Relaxed structures from a DFT study of these cases:
- the reaction Mo(CO)5* + H2 → Mo(CO)4(H2)* + CO on amorphous Si3N4 with 4.3 NH2 and 4.3 NH per nm², carrying the product of Mo(CO)6 → Mo(CO)5* + CO
- H2 adsorbed on amorphous Si3N4 with 4.3 NH2 and 4.3 NH per nm², carrying the product of Mo(CO)6 → Mo(CO)5* + CO
- the reaction Mo(CO)5* + H2 → Mo(CO)5(H2) (which leaves the surface) on amorphous Si3N4 with 4.3 NH2 and 4.3 NH per nm², carrying the product of Mo(CO)6 → Mo(CO)5* + CO

They can include metastable forms and reference structures, such as a clean host or a free molecule. Learned potentials proposed many of the starting structures, and made any amorphous part.

A slab (C5H28MoN46O5Si31), relaxed in r2SCAN+rVV10 with the first 39 atoms held:
116
Lattice="10.7284 0 0 0.5929 10.8538 0 0 0 27.5" pbc="T T F"
H 2.188 4.547 6
H 5.754 2.33 6.18
H 10.494 4.261 6.169
H 3.997 7.335 6.398
H 6.981 8.052 6.417
H 3.483 2.948 6.589
H 6.258 10.457 6.727
H 5.228 4.859 6.786
Si 1.007 4.577 6.898
H 1.956 8.568 7.009
H 10.335 1.802 7.178
N 3.734 6.919 7.282
Si 5.192 1.868 7.478
N 3.711 2.662 7.536
N 8.811 6.255 7.483
H 2.967 10.382 7.474
N 5.474 0.144 7.553
H 8.732 0.884 7.605
H 11.187 8.916 7.608
N 0.959 6.191 7.706
Si 7.428 7.49 7.714
N 8.138 0.096 7.828
Si 4.791 5.75 7.882
Si 2.231 7.385 7.867
N 10.335 8.554 8.019
N 1.193 3.546 8.275
Si 10.277 6.88 8.401
N 3.258 10.443 8.433
Si 10.619 2.415 8.501
N 6.178 6.616 8.522
Si 6.697 0.455 8.707
N 6.376 2.136 8.839
Si 2.889 3.427 8.774
Si 9.291 9.658 8.783
Si 8.696 4.95 8.914
N 7.897 8.588 8.904
N 9.094 3.269 8.985
N 3.942 4.813 9.137
N 2.371 7.853 9.543
Si 2.262 0.794 9.615
N 0.539 1.137 9.563
Si 3.488 9.259 9.628
Si 7.5 3.027 9.839
N 9.802 5.963 9.783
N 7.276 4.739 9.895
N 3.073 2.262 9.998
N 4.981 8.627 10.001
Si 6.642 8.915 10.043
Si 6.426 6.2 10.216
N 7.102 10.53 10.345
N 9.643 10.524 10.32
Si 3.924 5.097 10.825
N 3.43 10.56 10.804
Si 10.529 0.262 10.898
Si 1.962 7.068 11.108
N 7.044 7.585 11.096
N 5.013 6.286 11.247
N 2.302 5.343 11.295
Si 10.027 5.748 11.441
N 7.804 2.454 11.458
Si 8.421 10.341 11.516
Si 3.672 2.453 11.613
N 4.65 3.794 11.586
Si 4.703 7.944 11.617
N 0.963 9.67 11.6
N 10.515 4.112 11.804
N 11.104 7.052 11.763
N 3.035 7.99 12.145
N 4.749 1.271 12.232
N 10.51 1.354 12.279
Si 9.444 2.763 12.276
Si 4.391 10.705 12.251
Si 1.433 4.248 12.379
Si 10.63 8.577 12.428
N 8.951 8.864 12.38
Si 6.459 1.778 12.548
H 5.116 4.004 12.466
N 8.726 6.024 12.513
N 2.245 2.716 12.586
Si 7.91 7.509 12.555
N 5.271 9.278 12.579
Si 2.141 9.36 12.831
N 7.395 0.396 12.907
Si 1.318 1.394 13.215
H 8.533 5.307 13.201
N 2.942 10.824 13.297
H 5.697 9.116 13.485
H 7.816 10.676 13.721
N 6.204 2.912 13.801
N 9.05 3.217 13.907
N 0.856 8.83 13.873
N 1.285 4.829 14.015
N 7.026 7.611 14.036
H 0.793 5.712 14.097
H 6.979 3.445 14.167
H 6.47 6.818 14.326
H 9.795 3.739 14.354
H 8.714 2.493 14.528
H 5.468 2.754 14.47
H 2.159 4.917 14.521
H 0.951 8.211 14.664
H 7.527 7.977 14.834
N 0.955 1.792 14.9
H 0.763 2.794 14.954
H 0.121 1.307 15.216
O 5.009 0.038 15.282
C 4.069 0.581 15.673
O 3.926 4.283 15.954
C 3.393 3.291 16.208
Mo 2.547 1.503 16.636
C 2.368 10.474 16.94
O 1.996 9.401 17.084
C 1.188 2.381 17.906
C 3.707 1.339 18.217
O 0.516 2.862 18.698
O 4.386 1.253 19.144

A slab (C5H30MoN46O5Si31), relaxed in r2SCAN+rVV10 with the first 39 atoms held:
118
Lattice="10.7284 0 0 0.5929 10.8538 0 0 0 27.5" pbc="T T F"
H 2.188 4.547 6
H 5.754 2.33 6.18
H 10.494 4.261 6.169
H 3.997 7.335 6.398
H 6.981 8.052 6.417
H 3.483 2.948 6.589
H 6.258 10.457 6.727
H 5.228 4.859 6.786
Si 1.007 4.577 6.898
H 1.956 8.568 7.009
H 10.335 1.802 7.178
N 3.734 6.919 7.282
Si 5.192 1.868 7.478
N 3.711 2.662 7.536
N 8.811 6.255 7.483
H 2.967 10.382 7.474
N 5.474 0.144 7.553
H 8.732 0.884 7.605
H 11.187 8.916 7.608
N 0.959 6.191 7.706
Si 7.428 7.49 7.714
N 8.138 0.096 7.828
Si 4.791 5.75 7.882
Si 2.231 7.385 7.867
N 10.335 8.554 8.019
N 1.193 3.546 8.275
Si 10.277 6.88 8.401
N 3.258 10.443 8.433
Si 10.619 2.415 8.501
N 6.178 6.616 8.522
Si 6.697 0.455 8.707
N 6.376 2.136 8.839
Si 2.889 3.427 8.774
Si 9.291 9.658 8.783
Si 8.696 4.95 8.914
N 7.897 8.588 8.904
N 9.094 3.269 8.985
N 3.942 4.813 9.137
N 2.371 7.853 9.543
Si 2.262 0.794 9.615
N 0.539 1.137 9.562
Si 3.487 9.259 9.628
Si 7.5 3.027 9.839
N 9.802 5.963 9.783
N 7.276 4.74 9.895
N 3.073 2.263 9.999
N 4.981 8.627 9.999
Si 6.641 8.915 10.043
Si 6.426 6.2 10.217
N 7.102 10.53 10.344
N 9.643 10.525 10.319
Si 3.924 5.097 10.825
N 3.43 10.56 10.804
Si 10.529 0.262 10.898
Si 1.961 7.068 11.107
N 7.042 7.586 11.097
N 5.013 6.286 11.247
N 2.301 5.344 11.294
Si 10.027 5.749 11.441
N 7.803 2.454 11.458
Si 8.421 10.341 11.516
Si 3.671 2.453 11.614
N 4.648 3.795 11.589
Si 4.704 7.945 11.615
N 0.963 9.67 11.599
N 10.515 4.113 11.804
N 11.104 7.052 11.762
N 3.035 7.991 12.143
N 4.748 1.271 12.233
N 10.508 1.354 12.278
Si 9.444 2.764 12.275
Si 4.391 10.705 12.253
Si 1.433 4.25 12.38
Si 10.63 8.577 12.428
N 8.952 8.863 12.378
Si 6.459 1.778 12.548
H 5.116 4.005 12.468
N 8.725 6.025 12.513
N 2.244 2.717 12.588
Si 7.91 7.511 12.555
N 5.269 9.278 12.58
Si 2.14 9.362 12.83
N 7.395 0.395 12.907
Si 1.316 1.395 13.215
H 8.529 5.308 13.199
N 2.941 10.826 13.296
H 5.7 9.116 13.483
H 7.817 10.675 13.721
N 6.205 2.909 13.803
N 9.049 3.218 13.906
N 0.857 8.829 13.872
N 1.283 4.834 14.015
N 7.029 7.618 14.036
H 0.788 5.716 14.095
H 6.978 3.442 14.17
H 6.454 6.838 14.326
H 9.792 3.743 14.354
H 8.713 2.494 14.528
H 5.466 2.753 14.469
H 2.156 4.927 14.522
H 0.956 8.21 14.663
H 3.627 7.42 14.841
H 7.533 7.978 14.835
N 0.948 1.794 14.898
H 0.759 2.797 14.949
H 0.11 1.314 15.21
O 4.97 0.006 15.285
H 3.675 7.517 15.579
C 4.038 0.558 15.683
O 3.928 4.268 15.903
C 3.393 3.284 16.178
Mo 2.53 1.512 16.641
C 2.307 10.508 16.977
O 1.898 9.451 17.143
C 1.168 2.432 17.877
C 3.679 1.353 18.233
O 0.48 2.941 18.638
O 4.347 1.263 19.167

A slab (C5H30MoN46O5Si31), relaxed in r2SCAN+rVV10 with the first 39 atoms held:
118
Lattice="10.7284 0 0 0.5929 10.8538 0 0 0 27.5" pbc="T T F"
H 2.188 4.547 6
H 5.754 2.33 6.18
H 10.494 4.261 6.169
H 3.997 7.335 6.398
H 6.981 8.052 6.417
H 3.483 2.948 6.589
H 6.258 10.457 6.727
H 5.228 4.859 6.786
Si 1.007 4.577 6.898
H 1.956 8.568 7.009
H 10.335 1.802 7.178
N 3.734 6.919 7.282
Si 5.192 1.868 7.478
N 3.711 2.662 7.536
N 8.811 6.255 7.483
H 2.967 10.382 7.474
N 5.474 0.144 7.553
H 8.732 0.884 7.605
H 11.187 8.916 7.608
N 0.959 6.191 7.706
Si 7.428 7.49 7.714
N 8.138 0.096 7.828
Si 4.791 5.75 7.882
Si 2.231 7.385 7.867
N 10.335 8.554 8.019
N 1.193 3.546 8.275
Si 10.277 6.88 8.401
N 3.258 10.443 8.433
Si 10.619 2.415 8.501
N 6.178 6.616 8.522
Si 6.697 0.455 8.707
N 6.376 2.136 8.839
Si 2.889 3.427 8.774
Si 9.291 9.658 8.783
Si 8.696 4.95 8.914
N 7.897 8.588 8.904
N 9.094 3.269 8.985
N 3.942 4.813 9.137
N 2.371 7.853 9.543
Si 2.262 0.794 9.615
N 0.539 1.137 9.563
Si 3.488 9.259 9.628
Si 7.5 3.027 9.839
N 9.802 5.964 9.783
N 7.277 4.739 9.895
N 3.074 2.262 9.998
N 4.981 8.626 10
Si 6.641 8.915 10.043
Si 6.426 6.2 10.216
N 7.102 10.53 10.344
N 9.643 10.524 10.32
Si 3.924 5.096 10.825
N 3.43 10.56 10.804
Si 10.529 0.262 10.899
Si 1.962 7.068 11.107
N 7.043 7.586 11.097
N 5.013 6.286 11.247
N 2.302 5.343 11.295
Si 10.027 5.748 11.441
N 7.804 2.453 11.458
Si 8.422 10.341 11.516
Si 3.672 2.453 11.613
N 4.65 3.794 11.586
Si 4.703 7.945 11.616
N 0.963 9.67 11.6
N 10.514 4.112 11.801
N 11.104 7.052 11.762
N 3.035 7.99 12.144
N 4.749 1.271 12.232
N 10.51 1.354 12.28
Si 9.444 2.762 12.275
Si 4.391 10.705 12.252
Si 1.432 4.248 12.378
Si 10.63 8.577 12.428
N 8.952 8.863 12.379
Si 6.459 1.777 12.548
H 5.116 4.004 12.466
N 8.729 6.026 12.515
N 2.245 2.717 12.586
Si 7.911 7.51 12.554
N 5.27 9.278 12.579
Si 2.141 9.361 12.831
N 7.394 0.395 12.907
Si 1.318 1.394 13.216
H 8.527 5.305 13.196
N 2.942 10.824 13.297
H 5.706 9.117 13.481
H 7.818 10.675 13.721
N 6.205 2.91 13.801
N 9.05 3.218 13.906
N 0.856 8.829 13.873
N 1.277 4.831 14.013
N 7.025 7.615 14.035
H 0.777 5.71 14.091
H 6.979 3.443 14.168
H 6.452 6.83 14.315
H 9.794 3.741 14.353
H 8.715 2.493 14.527
H 5.466 2.754 14.468
H 2.149 4.927 14.521
H 0.952 8.207 14.662
H 7.535 7.957 14.838
N 0.958 1.795 14.9
H 0.762 2.796 14.951
H 0.127 1.308 15.221
O 5.002 0.029 15.285
C 4.067 0.583 15.674
O 3.94 4.293 15.912
C 3.404 3.306 16.177
Mo 2.554 1.526 16.633
C 2.365 10.508 16.969
O 1.987 9.44 17.131
C 1.199 2.434 17.884
C 3.713 1.384 18.217
O 0.524 2.935 18.661
O 4.393 1.314 19.145
H 3.237 4.824 19.192
H 3.724 4.298 19.386

A slab (C5H28MoN46O5Si31), relaxed in r2SCAN+rVV10 with the first 39 atoms held:
116
Lattice="10.7284 0 0 0.5929 10.8538 0 0 0 27.5" pbc="T T F"
H 2.188 4.547 6
H 5.754 2.33 6.18
H 10.494 4.26 6.169
H 3.997 7.335 6.398
H 6.981 8.052 6.418
H 3.483 2.948 6.589
H 6.258 10.457 6.727
H 5.228 4.858 6.786
Si 1.007 4.578 6.898
H 1.956 8.568 7.009
H 10.335 1.802 7.178
N 3.734 6.919 7.282
Si 5.192 1.868 7.478
N 3.711 2.662 7.536
N 8.811 6.255 7.483
H 2.967 10.382 7.474
N 5.474 0.144 7.553
H 8.732 0.884 7.606
H 11.187 8.916 7.608
N 0.959 6.191 7.706
Si 7.428 7.49 7.714
N 8.138 0.096 7.828
Si 4.791 5.75 7.882
Si 2.231 7.385 7.867
N 10.335 8.554 8.019
N 1.193 3.546 8.276
Si 10.277 6.88 8.401
N 3.258 10.443 8.433
Si 10.619 2.415 8.501
N 6.178 6.616 8.522
Si 6.696 0.455 8.708
N 6.376 2.136 8.84
Si 2.89 3.427 8.774
Si 9.291 9.658 8.783
Si 8.696 4.95 8.914
N 7.897 8.588 8.904
N 9.094 3.269 8.985
N 3.942 4.813 9.137
N 2.371 7.853 9.543
Si 2.262 0.795 9.614
N 0.539 1.137 9.563
Si 3.488 9.26 9.628
Si 7.5 3.027 9.839
N 9.802 5.963 9.783
N 7.276 4.739 9.894
N 3.073 2.263 9.998
N 4.981 8.627 10.001
Si 6.641 8.915 10.043
Si 6.426 6.2 10.216
N 7.102 10.53 10.345
N 9.643 10.524 10.32
Si 3.924 5.097 10.825
N 3.43 10.56 10.803
Si 10.529 0.261 10.898
Si 1.961 7.068 11.107
N 7.043 7.585 11.096
N 5.013 6.286 11.246
N 2.301 5.343 11.294
Si 10.027 5.748 11.441
N 7.804 2.454 11.458
Si 8.421 10.341 11.516
Si 3.672 2.453 11.613
N 4.649 3.794 11.587
Si 4.703 7.944 11.617
N 0.963 9.67 11.599
N 10.515 4.112 11.804
N 11.104 7.051 11.763
N 3.035 7.99 12.145
N 4.749 1.271 12.232
N 10.509 1.353 12.279
Si 9.445 2.763 12.276
Si 4.391 10.705 12.251
Si 1.434 4.248 12.379
Si 10.63 8.577 12.428
N 8.951 8.863 12.379
Si 6.459 1.778 12.548
H 5.115 4.004 12.467
N 8.726 6.024 12.513
N 2.244 2.715 12.587
Si 7.91 7.509 12.554
N 5.271 9.278 12.579
Si 2.141 9.36 12.83
N 7.395 0.396 12.907
Si 1.318 1.393 13.215
H 8.532 5.307 13.2
N 2.943 10.823 13.296
H 5.7 9.116 13.483
H 7.816 10.675 13.721
N 6.204 2.912 13.801
N 9.051 3.217 13.907
N 0.856 8.831 13.872
N 1.287 4.828 14.015
N 7.026 7.612 14.035
H 0.804 5.716 14.099
H 6.98 3.443 14.167
H 6.463 6.822 14.321
H 9.795 3.741 14.353
H 8.716 2.493 14.529
H 5.471 2.75 14.473
H 2.161 4.905 14.523
H 0.949 8.216 14.666
H 7.53 7.968 14.835
N 0.952 1.787 14.9
H 0.761 2.789 14.956
H 0.115 1.304 15.21
O 5.003 0.045 15.281
C 4.06 0.578 15.677
O 3.914 4.266 15.98
C 3.377 3.276 16.23
Mo 2.53 1.484 16.643
C 2.357 10.451 16.926
O 1.99 9.375 17.061
C 1.144 2.342 17.897
C 3.675 1.308 18.235
O 0.443 2.81 18.673
O 4.344 1.212 19.168

A slab (C4H30MoN46O4Si31), relaxed in r2SCAN+rVV10 with the first 39 atoms held:
116
Lattice="10.7284 0 0 0.5929 10.8538 0 0 0 27.5" pbc="T T F"
H 2.188 4.547 6
H 5.754 2.33 6.18
H 10.494 4.26 6.169
H 3.997 7.335 6.398
H 6.981 8.052 6.418
H 3.483 2.948 6.589
H 6.258 10.457 6.727
H 5.228 4.858 6.786
Si 1.007 4.578 6.898
H 1.956 8.568 7.009
H 10.335 1.802 7.178
N 3.734 6.919 7.282
Si 5.192 1.868 7.478
N 3.711 2.662 7.536
N 8.811 6.255 7.483
H 2.967 10.382 7.474
N 5.474 0.144 7.553
H 8.732 0.884 7.606
H 11.187 8.916 7.608
N 0.959 6.191 7.706
Si 7.428 7.49 7.714
N 8.138 0.096 7.828
Si 4.791 5.75 7.882
Si 2.231 7.385 7.867
N 10.335 8.554 8.019
N 1.193 3.546 8.276
Si 10.277 6.88 8.401
N 3.258 10.443 8.433
Si 10.619 2.415 8.501
N 6.178 6.616 8.522
Si 6.696 0.455 8.708
N 6.376 2.136 8.84
Si 2.89 3.427 8.774
Si 9.291 9.658 8.783
Si 8.696 4.95 8.914
N 7.897 8.588 8.904
N 9.094 3.269 8.985
N 3.942 4.813 9.137
N 2.371 7.853 9.543
Si 2.262 0.794 9.615
N 0.539 1.138 9.564
Si 3.488 9.26 9.628
Si 7.5 3.027 9.84
N 9.801 5.964 9.782
N 7.277 4.739 9.895
N 3.075 2.261 9.997
N 4.981 8.627 10.002
Si 6.642 8.915 10.043
Si 6.426 6.2 10.216
N 7.102 10.53 10.345
N 9.644 10.523 10.32
Si 3.925 5.095 10.825
N 3.427 10.559 10.806
Si 10.528 0.264 10.9
Si 1.963 7.066 11.106
N 7.042 7.586 11.097
N 5.013 6.286 11.246
N 2.302 5.341 11.293
Si 10.027 5.747 11.439
N 7.805 2.451 11.456
Si 8.422 10.339 11.516
Si 3.672 2.452 11.613
N 4.651 3.793 11.586
Si 4.705 7.944 11.617
N 0.96 9.674 11.607
N 10.514 4.11 11.796
N 11.105 7.051 11.759
N 3.035 7.989 12.143
N 4.748 1.27 12.233
N 10.508 1.355 12.282
Si 9.444 2.764 12.274
Si 4.39 10.705 12.255
Si 1.431 4.246 12.375
Si 10.631 8.574 12.426
N 8.953 8.861 12.381
Si 6.46 1.777 12.548
H 5.115 4.004 12.467
N 8.729 6.025 12.514
N 2.243 2.714 12.582
Si 7.91 7.508 12.555
N 5.269 9.278 12.582
Si 2.142 9.358 12.829
N 7.394 0.393 12.906
Si 1.318 1.395 13.217
H 8.528 5.302 13.194
N 2.94 10.822 13.303
H 5.7 9.116 13.485
H 7.818 10.675 13.722
N 6.212 2.908 13.799
N 9.05 3.227 13.903
N 0.862 8.811 13.876
N 1.271 4.826 14.01
N 7.024 7.609 14.035
H 0.771 5.704 14.087
H 6.975 3.463 14.154
H 9.795 3.75 14.348
H 6.46 6.819 14.32
H 8.703 2.511 14.528
H 5.455 2.788 14.452
H 2.141 4.914 14.523
H 0.976 8.131 14.613
H 7.528 7.964 14.836
N 0.963 1.801 14.902
H 0.738 2.797 14.941
H 0.145 1.297 15.235
O 4.994 0.067 15.306
C 4.07 0.651 15.679
O 4.012 4.363 15.725
C 3.493 3.373 16.05
Mo 2.615 1.725 16.591
H 2.463 10.735 16.75
H 1.461 0.261 17.313
C 1.398 2.86 17.778
C 3.803 1.621 18.144
O 0.825 3.532 18.511
O 4.512 1.572 19.054

A slab (C5H30MoN46O5Si31), relaxed in r2SCAN+rVV10 with the first 39 atoms held:
118
Lattice="10.7284 0 0 0.5929 10.8538 0 0 0 27.5" pbc="T T F"
H 2.188 4.547 6
H 5.754 2.33 6.18
H 10.494 4.261 6.169
H 3.997 7.335 6.398
H 6.981 8.052 6.417
H 3.483 2.948 6.589
H 6.258 10.457 6.727
H 5.228 4.859 6.786
Si 1.007 4.577 6.898
H 1.956 8.568 7.009
H 10.335 1.802 7.178
N 3.734 6.919 7.282
Si 5.192 1.868 7.478
N 3.711 2.662 7.536
N 8.811 6.255 7.483
H 2.967 10.382 7.474
N 5.474 0.144 7.553
H 8.732 0.884 7.605
H 11.187 8.916 7.608
N 0.959 6.191 7.706
Si 7.428 7.49 7.714
N 8.138 0.096 7.828
Si 4.791 5.75 7.882
Si 2.231 7.385 7.867
N 10.335 8.554 8.019
N 1.193 3.546 8.275
Si 10.277 6.88 8.401
N 3.258 10.443 8.433
Si 10.619 2.415 8.501
N 6.178 6.616 8.522
Si 6.697 0.455 8.707
N 6.376 2.136 8.839
Si 2.889 3.427 8.774
Si 9.291 9.658 8.783
Si 8.696 4.95 8.914
N 7.897 8.588 8.904
N 9.094 3.269 8.985
N 3.942 4.813 9.137
N 2.371 7.853 9.543
Si 2.262 0.794 9.615
N 0.539 1.138 9.563
Si 3.488 9.259 9.628
Si 7.5 3.027 9.84
N 9.802 5.963 9.783
N 7.277 4.739 9.895
N 3.073 2.262 9.998
N 4.982 8.626 9.999
Si 6.642 8.915 10.043
Si 6.426 6.2 10.217
N 7.102 10.53 10.345
N 9.643 10.526 10.32
Si 3.924 5.097 10.824
N 3.43 10.56 10.804
Si 10.529 0.262 10.899
Si 1.961 7.068 11.107
N 7.042 7.586 11.097
N 5.013 6.286 11.247
N 2.302 5.343 11.295
Si 10.027 5.749 11.442
N 7.804 2.454 11.459
Si 8.421 10.341 11.516
Si 3.672 2.453 11.613
N 4.652 3.793 11.583
Si 4.704 7.945 11.615
N 0.963 9.67 11.598
N 10.516 4.113 11.806
N 11.104 7.052 11.763
N 3.035 7.991 12.143
N 4.749 1.271 12.233
N 10.51 1.354 12.28
Si 9.444 2.763 12.277
Si 4.391 10.706 12.252
Si 1.434 4.249 12.38
Si 10.63 8.577 12.427
N 8.952 8.863 12.378
Si 6.459 1.778 12.549
H 5.117 4.004 12.463
N 8.726 6.026 12.513
N 2.246 2.717 12.587
Si 7.91 7.51 12.555
N 5.27 9.278 12.579
Si 2.14 9.362 12.83
N 7.394 0.395 12.908
Si 1.319 1.395 13.217
H 8.531 5.308 13.201
N 2.942 10.825 13.297
H 5.701 9.115 13.482
H 7.817 10.674 13.721
N 6.202 2.908 13.805
N 9.049 3.218 13.908
N 0.856 8.831 13.871
N 1.291 4.831 14.016
N 7.027 7.617 14.035
H 0.803 5.716 14.101
H 6.972 3.445 14.173
H 6.451 6.836 14.322
H 9.793 3.739 14.356
H 8.71 2.494 14.529
H 5.455 2.759 14.464
H 2.166 4.913 14.523
H 0.953 8.216 14.666
H 3.652 7.462 14.834
H 7.529 7.972 14.837
N 0.953 1.792 14.901
H 0.773 2.796 14.955
H 0.109 1.319 15.208
O 5.565 10.852 15.301
H 3.702 7.555 15.572
C 4.034 0.542 15.696
O 3.941 4.243 16.01
C 3.393 3.257 16.249
Mo 2.517 1.479 16.658
C 2.292 10.472 16.962
O 1.882 9.413 17.113
C 1.146 2.382 17.895
C 3.655 1.289 18.254
O 0.451 2.878 18.658
O 4.319 1.185 19.189

A slab (C5H30MoN46O5Si31), relaxed in r2SCAN+rVV10 with the first 39 atoms held:
118
Lattice="10.7284 0 0 0.5929 10.8538 0 0 0 27.5" pbc="T T F"
H 2.188 4.547 6
H 5.754 2.33 6.18
H 10.494 4.261 6.169
H 3.997 7.335 6.398
H 6.981 8.052 6.417
H 3.483 2.948 6.589
H 6.258 10.457 6.727
H 5.228 4.859 6.786
Si 1.007 4.577 6.898
H 1.956 8.568 7.009
H 10.335 1.802 7.178
N 3.734 6.919 7.282
Si 5.192 1.868 7.478
N 3.711 2.662 7.536
N 8.811 6.255 7.483
H 2.967 10.382 7.474
N 5.474 0.144 7.553
H 8.732 0.884 7.605
H 11.187 8.916 7.608
N 0.959 6.191 7.706
Si 7.428 7.49 7.714
N 8.138 0.096 7.828
Si 4.791 5.75 7.882
Si 2.231 7.385 7.867
N 10.335 8.554 8.019
N 1.193 3.546 8.275
Si 10.277 6.88 8.401
N 3.258 10.443 8.433
Si 10.619 2.415 8.501
N 6.178 6.616 8.522
Si 6.697 0.455 8.707
N 6.376 2.136 8.839
Si 2.889 3.427 8.774
Si 9.291 9.658 8.783
Si 8.696 4.95 8.914
N 7.897 8.588 8.904
N 9.094 3.269 8.985
N 3.942 4.813 9.137
N 2.371 7.853 9.543
Si 2.262 0.794 9.615
N 0.539 1.137 9.563
Si 3.488 9.259 9.628
Si 7.5 3.027 9.839
N 9.802 5.963 9.783
N 7.276 4.739 9.895
N 3.073 2.262 9.998
N 4.981 8.626 10
Si 6.641 8.915 10.043
Si 6.426 6.2 10.216
N 7.102 10.53 10.344
N 9.643 10.525 10.32
Si 3.924 5.097 10.825
N 3.43 10.56 10.804
Si 10.529 0.262 10.898
Si 1.962 7.068 11.108
N 7.043 7.586 11.097
N 5.013 6.286 11.247
N 2.302 5.343 11.295
Si 10.027 5.748 11.441
N 7.804 2.454 11.458
Si 8.421 10.341 11.516
Si 3.672 2.453 11.612
N 4.65 3.794 11.586
Si 4.703 7.944 11.617
N 0.963 9.67 11.599
N 10.515 4.112 11.804
N 11.104 7.052 11.763
N 3.035 7.99 12.145
N 4.749 1.271 12.231
N 10.51 1.354 12.28
Si 9.445 2.762 12.276
Si 4.392 10.705 12.251
Si 1.433 4.248 12.379
Si 10.63 8.577 12.427
N 8.952 8.864 12.379
Si 6.459 1.778 12.548
H 5.116 4.004 12.466
N 8.727 6.026 12.514
N 2.245 2.716 12.586
Si 7.91 7.51 12.555
N 5.271 9.278 12.579
Si 2.141 9.361 12.83
N 7.395 0.396 12.907
Si 1.318 1.394 13.216
H 8.53 5.307 13.2
N 2.942 10.824 13.296
H 5.703 9.116 13.481
H 7.815 10.675 13.721
N 6.205 2.914 13.8
N 9.051 3.216 13.908
N 0.856 8.831 13.872
N 1.284 4.829 14.015
N 7.026 7.615 14.036
H 0.791 5.711 14.097
H 6.981 3.444 14.166
H 6.459 6.827 14.321
H 9.796 3.737 14.355
H 8.715 2.49 14.528
H 5.47 2.753 14.471
H 2.158 4.916 14.522
H 0.95 8.214 14.665
H 7.529 7.969 14.837
N 0.959 1.792 14.902
H 0.772 2.794 14.957
H 0.121 1.311 15.218
O 5.02 0.05 15.259
C 4.075 0.578 15.659
O 3.918 4.27 15.977
C 3.391 3.274 16.225
Mo 2.549 1.479 16.635
C 2.367 10.449 16.912
O 1.987 9.377 17.041
H 5.005 8.494 17.493
H 5.378 9.046 17.821
C 1.189 2.34 17.916
C 3.708 1.285 18.213
O 0.515 2.811 18.713
O 4.39 1.168 19.135

A slab (C5H28MoN46O5Si31), relaxed in r2SCAN+rVV10 with the first 39 atoms held:
116
Lattice="10.7284 0 0 0.5929 10.8538 0 0 0 27.5" pbc="T T F"
H 2.188 4.547 6
H 5.754 2.33 6.18
H 10.494 4.261 6.169
H 3.997 7.335 6.398
H 6.981 8.052 6.417
H 3.483 2.948 6.589
H 6.258 10.457 6.727
H 5.228 4.859 6.786
Si 1.007 4.577 6.898
H 1.956 8.568 7.009
H 10.335 1.802 7.178
N 3.734 6.919 7.282
Si 5.192 1.868 7.478
N 3.711 2.662 7.536
N 8.811 6.255 7.483
H 2.967 10.382 7.474
N 5.474 0.144 7.553
H 8.732 0.884 7.605
H 11.187 8.916 7.608
N 0.959 6.191 7.706
Si 7.428 7.49 7.714
N 8.138 0.096 7.828
Si 4.791 5.75 7.882
Si 2.231 7.385 7.867
N 10.335 8.554 8.019
N 1.193 3.546 8.275
Si 10.277 6.88 8.401
N 3.258 10.443 8.433
Si 10.619 2.415 8.501
N 6.178 6.616 8.522
Si 6.697 0.455 8.707
N 6.376 2.136 8.839
Si 2.889 3.427 8.774
Si 9.291 9.658 8.783
Si 8.696 4.95 8.914
N 7.897 8.588 8.904
N 9.094 3.269 8.985
N 3.942 4.813 9.137
N 2.371 7.853 9.543
Si 2.262 0.794 9.615
N 0.539 1.137 9.563
Si 3.488 9.259 9.628
Si 7.5 3.027 9.84
N 9.802 5.964 9.783
N 7.277 4.74 9.896
N 3.074 2.262 9.997
N 4.981 8.626 9.999
Si 6.641 8.915 10.043
Si 6.426 6.2 10.216
N 7.102 10.53 10.344
N 9.643 10.524 10.32
Si 3.924 5.097 10.825
N 3.43 10.56 10.804
Si 10.529 0.262 10.899
Si 1.962 7.068 11.107
N 7.042 7.586 11.097
N 5.013 6.286 11.247
N 2.301 5.343 11.294
Si 10.027 5.749 11.441
N 7.804 2.453 11.458
Si 8.421 10.341 11.516
Si 3.672 2.453 11.612
N 4.65 3.794 11.586
Si 4.702 7.945 11.615
N 0.963 9.67 11.6
N 10.514 4.112 11.802
N 11.104 7.052 11.761
N 3.035 7.991 12.144
N 4.749 1.271 12.232
N 10.51 1.354 12.28
Si 9.445 2.763 12.276
Si 4.391 10.705 12.252
Si 1.432 4.248 12.378
Si 10.631 8.577 12.428
N 8.952 8.863 12.379
Si 6.459 1.778 12.548
H 5.115 4.004 12.467
N 8.73 6.028 12.518
N 2.244 2.716 12.584
Si 7.91 7.511 12.555
N 5.269 9.278 12.578
Si 2.141 9.361 12.83
N 7.393 0.394 12.907
Si 1.319 1.394 13.216
H 8.524 5.305 13.195
N 2.942 10.824 13.297
H 5.712 9.117 13.476
H 7.816 10.674 13.722
N 6.206 2.911 13.801
N 9.051 3.218 13.907
N 0.857 8.829 13.873
N 1.283 4.829 14.014
N 7.02 7.618 14.032
H 0.788 5.71 14.096
H 6.981 3.444 14.166
H 6.432 6.839 14.301
H 9.793 3.744 14.353
H 8.717 2.494 14.529
H 5.471 2.753 14.472
H 2.158 4.921 14.518
H 0.952 8.211 14.664
H 7.53 7.943 14.842
N 0.961 1.797 14.901
H 0.761 2.797 14.949
H 0.132 1.307 15.223
O 4.997 0.032 15.269
C 4.071 0.593 15.668
O 3.933 4.318 15.918
C 3.406 3.325 16.179
Mo 2.564 1.541 16.633
C 2.375 10.524 16.972
O 1.987 9.458 17.127
C 1.182 2.443 17.861
C 3.735 1.41 18.211
O 0.466 2.942 18.601
O 4.424 1.341 19.132
